Relaxed point defects in Si4TeBe (P3m1)

Each is one defect in a periodic cell, named by the atoms that it adds and removes. Nearby atoms may have rearranged, and its site needn't be the most stable one. Unless it was free, the lattice is the bulk crystal's, which may come from another functional.

One Be vacancy (Be8Si36Te9, charge -2), loosely relaxed in r2SCAN+rVV10:
53
Lattice="-11.6547 0 0 -5.8273 -10.0932 0 -5.8273 3.3644 9.56" pbc="T T T"
Si -11.654 -6.729 0.007
Si -13.59 -3.368 0.013
Si -9.716 -3.368 0.013
Si -5.826 -3.372 0.005
Si -7.771 -0.001 0
Si -3.881 -0.001 0.001
Si -15.519 -6.719 0.053
Si -7.789 -6.718 0.052
Si -11.653 -0.021 0.07
Te -15.6 -6.769 2.618
Te -7.712 -6.766 2.617
Te -11.656 -6.718 2.611
Te -13.591 -3.357 2.606
Te -9.72 -3.356 2.607
Te -5.827 -3.375 2.603
Te -7.775 0.004 2.595
Te -3.879 0.005 2.595
Te -11.654 0.115 2.639
Be -15.519 -4.53 3.447
Be -7.791 -4.528 3.448
Be -13.543 -1.097 3.447
Be -9.766 -1.097 3.448
Be -13.625 -7.809 3.451
Be -9.685 -7.808 3.451
Be -11.655 -4.477 3.484
Be -5.827 -1.121 3.452
Si -17.479 -7.86 5.63
Si -13.601 -7.851 5.687
Si -9.705 -7.852 5.686
Si -15.541 -4.493 5.683
Si -11.652 -4.483 5.705
Si -7.765 -4.493 5.683
Si -13.595 -1.116 5.681
Si -9.71 -1.116 5.681
Si -5.826 -1.122 5.674
Si -17.48 -5.638 6.456
Si -13.598 -5.606 6.485
Si -9.708 -5.606 6.485
Si -15.54 -2.243 6.46
Si -11.653 -2.234 6.481
Si -7.767 -2.243 6.461
Si -13.573 1.136 6.464
Si -9.733 1.136 6.465
Si -5.826 1.122 6.465
Si -21.379 -5.608 8.844
Si -17.48 -5.609 8.814
Si -13.582 -5.608 8.845
Si -11.653 -2.264 8.845
Si -19.422 -2.249 8.817
Si -15.54 -2.249 8.816
Si -17.48 1.117 8.826
Si -13.597 1.108 8.82
Si -9.709 1.108 8.82

One Be vacancy (Be8Si36Te9, charge -1, atomic moments summing to 0.4 μB), loosely relaxed in r2SCAN+rVV10:
53
Lattice="-11.6547 0 0 -5.8273 -10.0932 0 -5.8273 3.3644 9.56" pbc="T T T"
Si -13.601 -10.091 0.001
Si -9.706 -10.091 0
Si -11.653 -6.714 0.011
Si -13.585 -3.369 0.01
Si -9.721 -3.369 0.009
Si -15.528 -6.725 0.061
Si -7.781 -6.724 0.06
Si -11.653 -0.013 0.06
Te -15.592 -6.764 2.622
Te -7.719 -6.762 2.62
Te -11.655 -6.722 2.598
Te -13.594 -3.362 2.597
Te -9.715 -3.361 2.597
Te -5.827 -3.376 2.588
Te -7.774 0.001 2.591
Te -3.88 0.002 2.591
Te -11.654 0.076 2.619
Be -13.622 -7.813 3.432
Be -9.688 -7.812 3.432
Be -15.52 -4.526 3.433
Be -7.789 -4.525 3.432
Be -13.549 -1.109 3.431
Be -9.759 -1.109 3.432
Be -5.827 -1.125 3.443
Be -11.655 -4.477 3.466
Si -13.583 -7.84 5.664
Si -9.722 -7.84 5.663
Si -15.525 -4.479 5.667
Si -11.652 -4.487 5.692
Si -7.78 -4.479 5.667
Si -13.59 -1.136 5.665
Si -9.717 -1.135 5.666
Si -5.826 -1.122 5.669
Si -17.48 -7.849 5.933
Si -17.48 -5.558 6.469
Si -13.596 -5.604 6.481
Si -9.71 -5.604 6.481
Si -15.538 -2.237 6.459
Si -11.654 -2.245 6.485
Si -7.77 -2.238 6.46
Si -13.632 1.101 6.465
Si -9.674 1.102 6.466
Si -5.826 1.123 6.458
Si -21.378 -5.606 8.841
Si -17.48 -5.6 8.83
Si -13.583 -5.606 8.841
Si -11.654 -2.264 8.847
Si -19.431 -2.25 8.821
Si -15.531 -2.25 8.819
Si -17.48 1.124 8.818
Si -13.603 1.112 8.827
Si -9.703 1.112 8.828
Si -11.654 -0.008 9.558

One Si vacancy (Be9Si35Te9, charge +2), relaxed in r2SCAN+rVV10:
53
Lattice="-11.6547 0 0 -5.8273 -10.0932 0 -5.8273 3.3644 9.56" pbc="T T T"
Si -15.536 -6.727 0.005
Si -11.654 -6.723 0.026
Si -7.772 -6.726 0.004
Si -13.602 -3.361 0.019
Si -9.706 -3.362 0.018
Si -5.826 -3.375 0.013
Si -11.654 -0.007 0.001
Si -7.78 0.004 0.012
Si -3.872 0.003 0.012
Te -15.51 -6.714 2.618
Te -11.655 -6.723 2.609
Te -7.799 -6.715 2.616
Te -13.596 -3.383 2.61
Te -9.711 -3.381 2.609
Te -5.828 -3.349 2.592
Te -11.656 -0.07 2.605
Te -7.766 -0.007 2.593
Te -3.889 -0.005 2.594
Be -17.482 -7.876 3.077
Be -13.578 -7.866 3.453
Be -9.732 -7.865 3.453
Be -15.553 -4.458 3.454
Be -11.653 -4.481 3.489
Be -7.758 -4.459 3.456
Be -13.627 -1.143 3.458
Be -9.684 -1.142 3.457
Be -5.827 -1.114 3.455
Si -13.598 -7.82 5.665
Si -9.709 -7.819 5.666
Si -15.509 -4.483 5.668
Si -11.654 -4.492 5.704
Si -7.8 -4.487 5.669
Si -13.571 -1.151 5.666
Si -9.736 -1.15 5.666
Si -5.825 -1.122 5.671
Si -13.59 -5.599 6.496
Si -9.72 -5.599 6.498
Si -11.653 -2.258 6.499
Si -15.555 -2.224 6.484
Si -7.75 -2.224 6.486
Si -13.76 1.013 6.518
Si -9.553 1.017 6.516
Si -5.827 1.102 6.49
Si -17.481 -5.312 6.562
Si -21.371 -5.609 8.846
Si -13.592 -5.609 8.845
Si -19.419 -2.24 8.841
Si -15.543 -2.24 8.838
Si -17.481 1.109 8.842
Si -13.585 1.121 8.844
Si -9.721 1.12 8.844
Si -17.481 -5.62 8.863
Si -11.654 -2.249 8.851

One Si vacancy (Be9Si35Te9, charge -2), loosely relaxed in r2SCAN+rVV10:
53
Lattice="-11.6547 0 0 -5.8273 -10.0932 0 -5.8273 3.3644 9.56" pbc="T T T"
Si -15.527 -6.723 0.021
Si -7.78 -6.724 0.017
Si -11.655 -0.018 0.012
Te -5.826 -3.379 2.536
Te -7.772 -0.003 2.547
Te -3.879 0 2.546
Te -15.587 -6.768 2.587
Te -7.722 -6.765 2.584
Te -11.651 -6.723 2.551
Te -13.597 -3.362 2.554
Te -9.709 -3.366 2.553
Te -11.65 0.064 2.574
Be -13.612 -7.816 3.401
Be -9.691 -7.815 3.403
Be -15.522 -4.526 3.403
Be -11.654 -4.475 3.424
Be -7.785 -4.526 3.405
Be -13.551 -1.112 3.402
Be -9.754 -1.117 3.404
Be -5.825 -1.131 3.407
Si -13.598 -7.851 5.633
Si -9.711 -7.851 5.635
Si -15.554 -4.49 5.641
Si -11.655 -4.475 5.648
Si -7.757 -4.489 5.643
Si -13.602 -1.108 5.639
Si -9.71 -1.11 5.639
Si -5.826 -1.127 5.632
Be -17.48 -7.87 6.14
Si -17.484 -5.649 6.386
Si -13.601 -5.602 6.425
Si -9.712 -5.603 6.427
Si -15.531 -2.249 6.404
Si -11.657 -2.227 6.43
Si -7.777 -2.247 6.402
Si -5.828 1.129 6.403
Si -13.571 1.151 6.381
Si -9.739 1.151 6.378
Si -17.482 -5.603 8.75
Si -13.606 1.115 8.746
Si -9.702 1.115 8.745
Si -21.38 -5.604 8.792
Si -13.584 -5.606 8.79
Si -19.431 -2.252 8.766
Si -15.533 -2.252 8.769
Si -11.653 -2.261 8.796
Si -17.483 1.118 8.767
Si -19.426 -6.727 9.51
Si -15.538 -6.728 9.509
Si -17.482 -3.365 9.516
Si -15.537 -0.002 9.516
Si -11.653 0.001 9.498
Si -7.774 -0.003 9.518

One Si vacancy (Be9Si35Te9, charge -4), loosely relaxed in r2SCAN+rVV10:
53
Lattice="-11.6547 0 0 -5.8273 -10.0932 0 -5.8273 3.3644 9.56" pbc="T T T"
Te -11.656 -0.008 2.496
Te -15.56 -6.748 2.562
Te -11.656 -6.728 2.602
Te -7.755 -6.748 2.566
Te -5.829 -3.359 2.596
Te -13.594 -3.344 2.551
Te -9.72 -3.346 2.551
Te -7.784 -0.011 2.574
Te -3.875 -0.01 2.574
Be -15.523 -4.49 3.449
Be -17.484 -7.933 3.486
Be -13.617 -7.856 3.464
Be -9.698 -7.856 3.467
Be -11.658 -4.464 3.476
Be -7.793 -4.488 3.451
Be -13.525 -1.091 3.483
Be -9.786 -1.09 3.485
Be -5.828 -1.084 3.495
Si -17.483 -7.839 5.693
Si -13.592 -7.844 5.685
Si -9.72 -7.844 5.688
Si -15.534 -4.475 5.677
Si -11.657 -4.519 5.709
Si -7.783 -4.475 5.679
Si -13.607 -1.13 5.698
Si -9.706 -1.13 5.699
Si -5.83 -1.057 5.734
Si -17.487 -5.587 6.47
Si -13.624 -5.608 6.537
Si -9.695 -5.61 6.541
Si -11.657 -2.26 6.481
Si -15.556 -2.23 6.5
Si -7.758 -2.23 6.504
Si -13.599 1.124 6.477
Si -9.713 1.124 6.478
Si -5.829 1.183 6.605
Si -17.496 -5.593 8.835
Si -11.656 -2.357 8.84
Si -13.605 1.09 8.837
Si -9.705 1.094 8.838
Si -21.584 -5.881 8.894
Si -13.415 -5.876 8.89
Si -19.452 -2.193 8.871
Si -15.518 -2.203 8.867
Si -17.478 1.744 8.957
Si -19.465 -6.714 9.501
Si -15.527 -6.711 9.502
Si -21.349 -3.544 9.483
Si -13.62 -3.541 9.489
Si -17.489 -3.323 9.544
Si -11.654 -0.07 9.542
Si -15.675 0.124 9.456
Si -7.628 0.136 9.455

One Si vacancy (Be9Si35Te9, charge +1, atomic moments summing to 0.4 μB), loosely relaxed in r2SCAN+rVV10:
53
Lattice="-11.6547 0 0 -5.8273 -10.0932 0 -5.8273 3.3644 9.56" pbc="T T T"
Si -11.653 -6.744 0.017
Si -13.599 -3.373 0.011
Si -9.705 -3.372 0.009
Si -5.827 -3.365 0.011
Si -7.766 -0.005 0.006
Si -3.886 -0.005 0.007
Te -15.514 -6.714 2.623
Te -11.655 -6.701 2.625
Te -7.797 -6.713 2.621
Te -13.604 -3.375 2.616
Te -9.707 -3.376 2.615
Te -5.828 -3.351 2.6
Te -11.655 -0.062 2.603
Te -7.766 0.003 2.598
Te -3.889 0.002 2.599
Be -17.484 -7.873 3.109
Be -13.573 -7.854 3.466
Be -9.737 -7.854 3.467
Be -15.556 -4.461 3.477
Be -11.656 -4.468 3.506
Be -7.755 -4.46 3.477
Be -13.625 -1.134 3.472
Be -9.685 -1.135 3.47
Be -5.828 -1.112 3.469
Si -13.624 -7.825 5.678
Si -9.684 -7.827 5.678
Si -15.532 -4.476 5.691
Si -11.655 -4.491 5.714
Si -7.779 -4.479 5.69
Si -13.578 -1.132 5.682
Si -9.732 -1.134 5.68
Si -5.825 -1.137 5.687
Si -13.601 -5.598 6.483
Si -9.71 -5.599 6.483
Si -17.482 -5.413 6.548
Si -15.532 -2.243 6.467
Si -11.655 -2.25 6.488
Si -7.772 -2.243 6.47
Si -13.657 1.064 6.485
Si -9.643 1.06 6.488
Si -5.825 1.103 6.477
Si -21.359 -5.617 8.835
Si -17.481 -5.613 8.848
Si -13.602 -5.617 8.835
Si -19.418 -2.255 8.828
Si -15.544 -2.254 8.825
Si -11.654 -2.242 8.844
Si -17.48 1.109 8.832
Si -13.592 1.115 8.822
Si -9.715 1.114 8.827
Si -5.826 3.362 9.549
Si -13.596 -3.368 9.558
Si -9.714 -3.368 9.559

One Si vacancy (Be9Si35Te9, charge -1, atomic moments summing to 0.5 μB), loosely relaxed in r2SCAN+rVV10:
53
Lattice="-11.6547 0 0 -5.8273 -10.0932 0 -5.8273 3.3644 9.56" pbc="T T T"
Si -15.533 -6.726 0.022
Si -7.78 -6.723 0.021
Si -11.655 -0.003 0.017
Te -11.654 -6.72 2.547
Te -13.599 -3.36 2.547
Te -9.711 -3.362 2.547
Te -5.827 -3.377 2.55
Te -7.775 0.003 2.545
Te -3.879 0.005 2.548
Te -15.597 -6.764 2.581
Te -7.711 -6.766 2.58
Te -11.655 0.073 2.575
Be -13.621 -7.809 3.378
Be -9.689 -7.807 3.38
Be -15.521 -4.524 3.391
Be -11.656 -4.473 3.413
Be -7.791 -4.527 3.388
Be -13.553 -1.112 3.387
Be -9.758 -1.112 3.383
Be -5.827 -1.122 3.394
Si -13.61 -7.827 5.608
Si -9.696 -7.831 5.61
Si -15.542 -4.479 5.626
Si -11.651 -4.489 5.639
Si -7.762 -4.487 5.623
Si -13.596 -1.138 5.621
Si -9.72 -1.135 5.618
Si -5.828 -1.125 5.617
Be -17.492 -7.821 6.137
Si -17.47 -5.632 6.4
Si -13.598 -5.603 6.439
Si -9.702 -5.607 6.439
Si -15.537 -2.255 6.413
Si -11.654 -2.256 6.444
Si -7.766 -2.258 6.414
Si -13.576 1.085 6.405
Si -9.708 1.088 6.41
Si -5.82 1.109 6.419
Si -21.374 -5.605 8.799
Si -17.482 -5.588 8.761
Si -13.589 -5.603 8.798
Si -11.656 -2.26 8.804
Si -19.439 -2.249 8.773
Si -15.529 -2.249 8.771
Si -17.483 1.135 8.776
Si -13.6 1.117 8.768
Si -9.717 1.122 8.773
Si -19.421 -6.723 9.515
Si -15.543 -6.717 9.519
Si -17.484 -3.351 9.52
Si -15.544 -0.003 9.515
Si -11.658 -0.007 9.524
Si -7.769 -0.001 9.514

One Si vacancy (Be9Si35Te9, charge -3, atomic moments summing to 0.4 μB), loosely relaxed in r2SCAN+rVV10:
53
Lattice="-11.6547 0 0 -5.8273 -10.0932 0 -5.8273 3.3644 9.56" pbc="T T T"
Si -11.657 -6.725 0.005
Te -11.66 0.002 2.477
Te -15.554 -6.738 2.58
Te -11.659 -6.728 2.61
Te -7.756 -6.738 2.589
Te -5.83 -3.366 2.585
Te -13.597 -3.346 2.566
Te -9.716 -3.344 2.57
Te -7.791 -0.013 2.587
Te -3.868 -0.01 2.591
Be -17.48 -7.937 3.484
Be -13.613 -7.856 3.473
Be -9.704 -7.853 3.472
Be -15.527 -4.487 3.456
Be -11.657 -4.462 3.461
Be -7.788 -4.485 3.46
Be -13.517 -1.086 3.486
Be -9.799 -1.082 3.484
Be -5.83 -1.111 3.461
Si -13.58 -7.862 5.694
Si -9.73 -7.857 5.693
Si -17.483 -7.843 5.695
Si -15.536 -4.487 5.689
Si -11.652 -4.497 5.683
Si -7.778 -4.487 5.692
Si -13.602 -1.128 5.701
Si -9.708 -1.128 5.7
Si -5.83 -1.106 5.69
Si -17.485 -5.601 6.484
Si -13.595 -5.611 6.5
Si -9.714 -5.611 6.512
Si -11.656 -2.251 6.477
Si -15.549 -2.241 6.484
Si -7.763 -2.242 6.49
Si -13.603 1.126 6.475
Si -9.711 1.126 6.475
Si -5.826 1.112 6.564
Si -13.422 -5.682 8.85
Si -17.495 -5.624 8.85
Si -11.655 -2.27 8.835
Si -15.541 -2.225 8.849
Si -13.624 1.109 8.832
Si -9.683 1.111 8.831
Si -21.604 -5.716 8.862
Si -19.431 -2.228 8.855
Si -17.477 1.431 8.917
Si -19.524 -6.713 9.533
Si -15.469 -6.714 9.54
Si -21.364 -3.439 9.517
Si -13.606 -3.419 9.531
Si -19.324 0.047 9.491
Si -15.635 0.047 9.496
Si -11.653 -0.005 9.542

One interstitial Be atom (Be10Si36Te9, charge -4), loosely relaxed in r2SCAN+rVV10:
55
Lattice="-11.6547 0 0 -5.8273 -10.0932 0 -5.8273 3.3644 9.56" pbc="T T T"
Si -7.82 -6.719 0.05
Si -11.719 -6.721 0.087
Si -9.777 -3.312 0.063
Be -15.935 -9.15 0.869
Te -13.533 -3.292 2.589
Te -5.725 -3.349 2.583
Te -3.754 -0.034 2.558
Te -11.606 -6.731 2.672
Te -7.661 -6.748 2.653
Te -9.638 -3.315 2.658
Te -15.419 -6.616 2.921
Te -7.546 -0.034 2.911
Te -11.373 0.116 2.908
Be -9.639 -7.904 3.402
Be -7.652 -4.459 3.406
Be -11.63 -4.444 3.416
Be -13.419 -1.051 3.49
Be -13.536 -7.866 3.638
Be -15.46 -4.381 3.609
Be -5.638 -1.17 3.61
Be -17.343 -7.743 3.696
Be -9.5 -1.12 3.686
Si -9.713 -8 5.57
Si -7.703 -4.467 5.585
Si -11.752 -4.439 5.591
Si -13.578 -1.109 5.715
Si -17.497 -7.804 5.846
Si -13.565 -7.848 5.805
Si -9.729 -5.651 5.834
Si -15.583 -4.422 5.792
Si -9.661 -1.172 5.832
Si -5.768 -1.204 5.781
Si -13.645 -5.573 6.477
Si -11.651 -2.251 6.511
Si -13.606 1.124 6.536
Si -9.706 1.114 6.508
Si -5.815 1.053 6.493
Si -17.517 -5.565 6.592
Si -7.735 -2.307 6.575
Si -15.484 -2.218 6.621
Si -9.846 -5.609 8.053
Si -13.688 -5.57 8.791
Si -11.681 -2.304 8.849
Si -17.541 1.128 8.813
Si -9.774 1.121 8.831
Si -17.706 -5.599 8.939
Si -19.558 -2.371 8.92
Si -13.696 1.222 8.874
Si -15.584 -2.211 8.958
Si -11.658 -6.64 9.084
Si -9.851 -3.696 9.433
Si -15.66 -6.706 9.528
Si -19.834 -6.579 9.523
Si -11.731 0.002 9.533
Si -7.838 -0.044 9.536

One interstitial Be atom (Be10Si36Te9, charge -3, atomic moments summing to 0.5 μB), loosely relaxed in r2SCAN+rVV10:
55
Lattice="-11.6547 0 0 -5.8273 -10.0932 0 -5.8273 3.3644 9.56" pbc="T T T"
Si -13.962 -10.003 0.02
Si -11.707 -6.745 0.079
Si -7.812 -6.737 0.052
Si -9.77 -3.349 0.051
Be -15.929 -9.22 0.882
Te -13.541 -3.277 2.58
Te -9.646 -3.287 2.648
Te -5.749 -3.335 2.575
Te -3.758 0.002 2.57
Te -11.612 -6.701 2.662
Te -7.677 -6.723 2.655
Te -15.433 -6.618 2.833
Te -7.543 -0.008 2.935
Te -11.37 0.142 2.876
Be -9.651 -7.864 3.416
Be -11.634 -4.415 3.408
Be -7.676 -4.441 3.413
Be -13.425 -1.036 3.472
Be -13.534 -7.836 3.614
Be -15.478 -4.369 3.561
Be -5.63 -1.158 3.597
Be -17.362 -7.722 3.671
Be -9.503 -1.089 3.677
Si -9.712 -7.951 5.6
Si -7.708 -4.462 5.6
Si -11.75 -4.436 5.59
Si -13.565 -1.109 5.704
Si -17.489 -7.806 5.833
Si -13.57 -7.838 5.791
Si -15.585 -4.447 5.76
Si -9.664 -1.158 5.832
Si -5.765 -1.203 5.766
Si -9.733 -5.61 5.962
Si -13.638 -5.573 6.478
Si -11.646 -2.252 6.508
Si -13.604 1.128 6.52
Si -9.702 1.126 6.511
Si -5.814 1.059 6.47
Si -17.521 -5.57 6.585
Si -7.733 -2.295 6.561
Si -15.475 -2.235 6.585
Si -21.504 -5.66 8.195
Si -13.693 -5.584 8.795
Si -17.535 1.078 8.795
Si -9.768 1.108 8.838
Si -17.697 -5.624 8.94
Si -19.534 -2.377 8.909
Si -11.68 -2.312 8.854
Si -15.573 -2.244 8.933
Si -13.692 1.19 8.863
Si -11.702 -6.708 9.095
Si -15.656 -6.723 9.545
Si -21.488 -3.652 9.512
Si -7.835 -0.06 9.535
Si -11.725 -0.009 9.531

One interstitial Si atom (Be9Si37Te9, charge -2), relaxed in r2SCAN+rVV10:
55
Lattice="-11.6547 0 0 -5.8273 -10.0932 0 -5.8273 3.3644 9.56" pbc="T T T"
Si -13.611 -10.074 0.021
Si -11.668 -6.691 0.029
Si -5.876 -3.339 0.025
Si -11.62 -0.047 0.03
Si -3.909 -0.011 0.032
Si -9.605 -3.431 0.189
Te -15.584 -6.685 2.545
Te -13.587 -3.36 2.536
Te -11.655 -6.701 2.629
Te -7.772 -6.73 2.588
Te -5.82 -3.355 2.631
Te -7.767 -0.007 2.623
Te -3.872 0.011 2.635
Te -11.646 0.012 2.664
Te -9.669 -3.398 2.789
Be -13.643 -7.827 3.337
Be -17.498 -7.829 3.497
Be -9.712 -7.839 3.481
Be -7.723 -4.513 3.549
Be -15.495 -4.434 3.497
Be -11.7 -4.449 3.521
Be -13.594 -1.162 3.493
Be -9.71 -1.114 3.525
Be -5.805 -1.105 3.503
Si -14.1 -7.546 5.438
Si -17.595 -7.813 5.718
Si -9.677 -7.79 5.691
Si -11.68 -4.465 5.72
Si -7.763 -4.484 5.737
Si -15.6 -4.417 5.712
Si -5.794 -1.157 5.723
Si -13.63 -1.096 5.7
Si -9.716 -1.08 5.731
Si -17.493 -5.584 6.532
Si -9.726 -5.569 6.508
Si -13.693 -5.488 6.454
Si -15.546 -2.237 6.511
Si -11.683 -2.203 6.48
Si -7.766 -2.224 6.488
Si -13.657 1.143 6.505
Si -9.896 1.168 6.482
Si -5.348 0.896 6.719
Si -7.427 1.61 7.313
Si -13.581 -5.778 8.787
Si -19.42 -2.208 8.822
Si -11.709 -2.222 8.826
Si -9.769 1.15 8.84
Si -21.378 -5.571 8.856
Si -17.486 -5.584 8.885
Si -15.512 -2.26 8.867
Si -13.63 1.12 8.868
Si -17.267 1.058 9.039
Si -7.737 0.106 9.115
Si -13.596 -3.464 9.536
Si -9.736 -3.303 9.518

One interstitial Si atom (Be9Si37Te9, charge -4), loosely relaxed in r2SCAN+rVV10:
55
Lattice="-11.6547 0 0 -5.8273 -10.0932 0 -5.8273 3.3644 9.56" pbc="T T T"
Si -15.557 -6.814 0.048
Si -11.64 -6.816 0.047
Si -9.745 -3.362 0.018
Si -5.796 -3.364 0.019
Si -13.598 -3.443 0.054
Si -7.773 -6.547 0.224
Te -7.769 -0.076 2.542
Te -9.726 -3.36 2.63
Te -5.816 -3.361 2.63
Te -11.657 0.009 2.597
Te -3.88 0.008 2.598
Te -15.549 -6.744 2.671
Te -11.644 -6.745 2.668
Te -13.595 -3.326 2.664
Te -7.77 -6.665 2.825
Be -13.597 -7.933 3.366
Be -15.516 -4.479 3.518
Be -11.678 -4.482 3.52
Be -9.769 -1.102 3.513
Be -5.769 -1.101 3.513
Be -13.596 -1.039 3.542
Be -17.483 -7.921 3.582
Be -9.712 -7.921 3.582
Be -7.771 -4.412 3.551
Si -7.769 1.639 5.464
Si -7.77 -4.492 5.727
Si -15.614 -4.436 5.73
Si -11.581 -4.438 5.732
Si -13.596 -1.19 5.743
Si -9.714 -1.227 5.723
Si -5.824 -1.225 5.722
Si -17.458 -7.886 5.79
Si -9.736 -7.888 5.788
Si -17.507 -5.609 6.518
Si -9.688 -5.611 6.518
Si -15.562 -2.253 6.53
Si -11.631 -2.254 6.53
Si -9.75 0.937 6.515
Si -5.791 0.937 6.515
Si -13.597 1.076 6.509
Si -7.769 -2.284 6.554
Si -13.599 -4.756 6.806
Si -13.606 -6.979 7.123
Si -15.35 -6.746 8.71
Si -11.85 -6.742 8.699
Si -21.404 -5.699 8.842
Si -17.448 -5.701 8.842
Si -19.425 -2.335 8.914
Si -15.567 -2.242 8.9
Si -11.631 -2.245 8.9
Si -17.533 1.05 8.862
Si -9.663 1.046 8.862
Si -13.597 1.072 8.854
Si -13.599 -5.328 9.132
Si -13.599 3.341 9.509

One interstitial Si atom (Be9Si37Te9, charge +1, atomic moments summing to 0.4 μB), loosely relaxed in r2SCAN+rVV10:
55
Lattice="-11.6547 0 0 -5.8273 -10.0932 0 -5.8273 3.3644 9.56" pbc="T T T"
Si -13.58 -3.362 0.041
Si -9.729 -3.359 0.043
Si -11.653 0.006 0.03
Si -7.773 0.002 0.043
Si -3.881 0.002 0.042
Si -15.53 -6.746 0.051
Si -7.779 -6.747 0.05
Te -15.531 -6.72 2.628
Te -11.653 -6.738 2.565
Te -7.775 -6.72 2.627
Te -13.603 -3.366 2.625
Te -9.705 -3.366 2.626
Te -5.828 -3.373 2.573
Te -11.656 0.007 2.61
Te -7.765 -0.014 2.629
Te -3.889 -0.013 2.628
Be -13.581 -7.846 3.438
Be -9.726 -7.846 3.439
Be -11.654 -4.507 3.424
Be -17.481 -7.855 3.458
Be -15.571 -4.459 3.482
Be -7.738 -4.46 3.484
Be -5.827 -1.164 3.485
Be -13.579 -1.11 3.458
Be -9.733 -1.109 3.458
Si -13.492 -7.805 5.649
Si -9.813 -7.804 5.65
Si -11.652 -4.604 5.631
Si -17.48 -7.824 5.687
Si -15.534 -4.484 5.7
Si -7.773 -4.483 5.702
Si -13.615 -1.13 5.689
Si -9.692 -1.131 5.689
Si -5.826 -1.121 5.702
Si -17.482 -5.581 6.5
Si -13.608 -5.602 6.504
Si -9.7 -5.602 6.503
Si -11.655 -2.406 6.487
Si -15.567 -2.249 6.518
Si -7.74 -2.25 6.518
Si -5.826 1.11 6.507
Si -13.707 1.198 6.468
Si -9.6 1.199 6.465
Si -11.653 -0.025 6.844
Si -11.654 -2.311 8.847
Si -13.642 1.134 8.84
Si -9.664 1.135 8.837
Si -21.364 -5.617 8.859
Si -17.482 -5.618 8.852
Si -13.597 -5.619 8.859
Si -19.427 -2.244 8.863
Si -15.534 -2.241 8.863
Si -17.482 1.128 8.86
Si -11.652 -0.009 9.355
Si -17.48 -3.367 9.55

One interstitial Si atom (Be9Si37Te9, charge -1, atomic moments summing to 0.4 μB), loosely relaxed in r2SCAN+rVV10:
55
Lattice="-11.6547 0 0 -5.8273 -10.0932 0 -5.8273 3.3644 9.56" pbc="T T T"
Si -13.605 -10.073 0.011
Si -11.656 -6.699 0.016
Si -5.895 -3.358 0.023
Si -11.608 -0.032 0.041
Si -3.918 -0.018 0.036
Si -9.61 -3.418 0.112
Te -15.567 -6.692 2.571
Te -11.642 -6.697 2.609
Te -7.767 -6.726 2.592
Te -13.59 -3.356 2.577
Te -5.827 -3.36 2.618
Te -7.765 -0.016 2.605
Te -3.878 0.017 2.638
Te -9.683 -3.378 2.711
Te -11.648 0.017 2.652
Be -13.613 -7.843 3.324
Be -17.489 -7.825 3.493
Be -9.707 -7.831 3.487
Be -11.677 -4.451 3.502
Be -7.744 -4.499 3.524
Be -15.517 -4.444 3.487
Be -13.595 -1.135 3.486
Be -9.713 -1.113 3.501
Be -5.809 -1.114 3.487
Si -13.886 -7.591 5.472
Si -17.549 -7.797 5.711
Si -9.688 -7.799 5.705
Si -7.775 -4.478 5.722
Si -15.598 -4.41 5.7
Si -11.658 -4.445 5.707
Si -5.816 -1.154 5.709
Si -13.61 -1.088 5.694
Si -9.709 -1.104 5.712
Si -13.661 -5.471 6.448
Si -17.494 -5.569 6.519
Si -9.726 -5.569 6.507
Si -15.535 -2.208 6.503
Si -11.672 -2.198 6.486
Si -7.772 -2.23 6.491
Si -13.627 1.149 6.492
Si -9.824 1.132 6.48
Si -5.582 0.982 6.61
Si -7.605 1.618 7.541
Si -13.586 -5.79 8.785
Si -19.417 -2.225 8.828
Si -11.703 -2.238 8.836
Si -21.368 -5.572 8.855
Si -17.486 -5.587 8.872
Si -15.503 -2.264 8.856
Si -13.617 1.128 8.85
Si -9.773 1.122 8.875
Si -17.315 1.072 8.995
Si -7.752 0.045 9.342
Si -13.595 -3.472 9.54
Si -9.726 -3.315 9.538

One interstitial Si atom (Be9Si37Te9, charge -3, atomic moments summing to 0.3 μB), loosely relaxed in r2SCAN+rVV10:
55
Lattice="-11.6547 0 0 -5.8273 -10.0932 0 -5.8273 3.3644 9.56" pbc="T T T"
Si -15.568 -6.812 0.041
Si -11.629 -6.813 0.04
Si -9.739 -3.374 0.033
Si -5.803 -3.372 0.033
Si -13.597 -3.465 0.057
Si -7.772 -6.524 0.222
Te -11.64 -6.753 2.648
Te -9.726 -3.368 2.635
Te -5.816 -3.369 2.636
Te -13.596 -3.336 2.646
Te -7.769 -0.074 2.55
Te -11.649 -0.003 2.587
Te -3.89 -0.003 2.588
Te -15.553 -6.752 2.651
Te -7.769 -6.664 2.824
Be -13.596 -7.923 3.366
Be -15.509 -4.489 3.503
Be -11.685 -4.491 3.504
Be -7.771 -4.415 3.545
Be -9.762 -1.109 3.504
Be -5.776 -1.11 3.505
Be -13.598 -1.044 3.519
Be -17.483 -7.923 3.558
Be -9.712 -7.923 3.559
Si -7.769 1.737 5.494
Si -7.77 -4.494 5.721
Si -15.602 -4.438 5.719
Si -11.595 -4.44 5.72
Si -13.596 -1.179 5.731
Si -9.704 -1.231 5.71
Si -5.836 -1.23 5.71
Si -17.45 -7.896 5.765
Si -9.743 -7.896 5.766
Si -17.504 -5.624 6.496
Si -9.693 -5.623 6.495
Si -11.629 -2.25 6.511
Si -15.564 -2.249 6.51
Si -9.736 0.936 6.5
Si -5.805 0.935 6.499
Si -13.597 1.08 6.5
Si -7.77 -2.292 6.552
Si -13.6 -4.687 6.852
Si -13.599 -6.923 7.205
Si -21.417 -5.691 8.815
Si -17.435 -5.693 8.815
Si -15.338 -6.766 8.862
Si -11.861 -6.764 8.856
Si -19.425 -2.349 8.909
Si -15.559 -2.239 8.881
Si -11.637 -2.239 8.882
Si -17.527 1.028 8.851
Si -9.668 1.026 8.852
Si -13.598 1.071 8.85
Si -13.6 -5.311 9.182
Si -13.599 3.339 9.518
